Relaxed point defects in La3AsSe3 (R3c)

Each is one defect in a periodic cell, named by the atoms that it adds and removes. Nearby atoms may have rearranged, and its site needn't be the most stable one. Unless it was free, the lattice is the bulk crystal's, which may come from another functional.

One Se vacancy (As10La30Se29), relaxed in r2SCAN:
69
Lattice="6.466 11.1994 0 -12.9319 0 0 12.9319 7.4662 13.1081" pbc="T T T"
La 1.557 9.286 0.649
La 0.79 5.191 0.675
La -2.347 7.907 0.654
Se -4.17 1.307 0.91
Se -9.723 2.952 0.925
Se -5.512 6.953 0.902
As 6.457 11.212 1.206
La -4.116 4.206 1.91
La -7.252 1.485 1.975
La -8.001 5.538 1.984
Se 4.16 8.777 2.222
Se -3.209 10.417 2.223
Se -1.073 3.19 2.352
As 0.007 7.478 2.513
La 7.262 8.954 3.268
La 4.096 11.622 3.284
La 8.002 13.033 3.286
Se 2.311 5.042 3.527
Se -3.257 6.66 3.54
Se 0.955 10.684 3.537
As -6.333 3.699 3.864
La -0.76 5.265 4.58
La 2.367 7.921 4.592
La -1.557 9.3 4.587
Se 5.489 6.949 4.831
Se -2.303 12.508 4.836
As 6.461 11.203 5.133
La 4.129 4.163 5.892
La -4.94 5.622 5.904
La 0.821 12.658 5.913
Se 7.418 14.413 6.146
Se 8.767 8.776 6.15
Se 3.205 10.456 6.152
As 0.002 7.475 6.461
La 5.647 8.958 7.21
La 8.824 11.635 7.208
La 4.907 13.002 7.205
Se -2.346 4.925 7.347
Se 3.26 6.68 7.466
Se -0.95 10.684 7.458
As 12.94 14.94 7.755
La 0.8 5.203 8.51
La -2.356 7.864 8.508
La 1.555 9.291 8.513
Se 7.424 6.957 8.778
Se 2.302 12.504 8.78
Se 9.678 14.151 8.771
As 6.459 11.214 9.063
La 12.137 12.673 9.828
La 15.286 15.365 9.816
La 11.381 16.753 9.825
Se 4.161 8.771 10.089
Se 9.728 10.405 10.072
Se 5.504 14.422 10.081
As -0.006 7.467 10.376
La 7.265 8.947 11.139
La 4.1 11.641 11.146
La 8.02 13.028 11.132
Se 9.67 6.682 11.391
Se 0.954 10.677 11.408
Se 8.774 16.235 11.394
As 12.94 14.929 11.691
La 5.662 16.41 12.446
La 2.35 7.904 12.456
La 11.368 9.288 12.456
Se 10.651 12.493 12.694
Se 16.185 14.141 12.73
Se 11.977 18.149 12.714
As 6.458 11.207 12.993
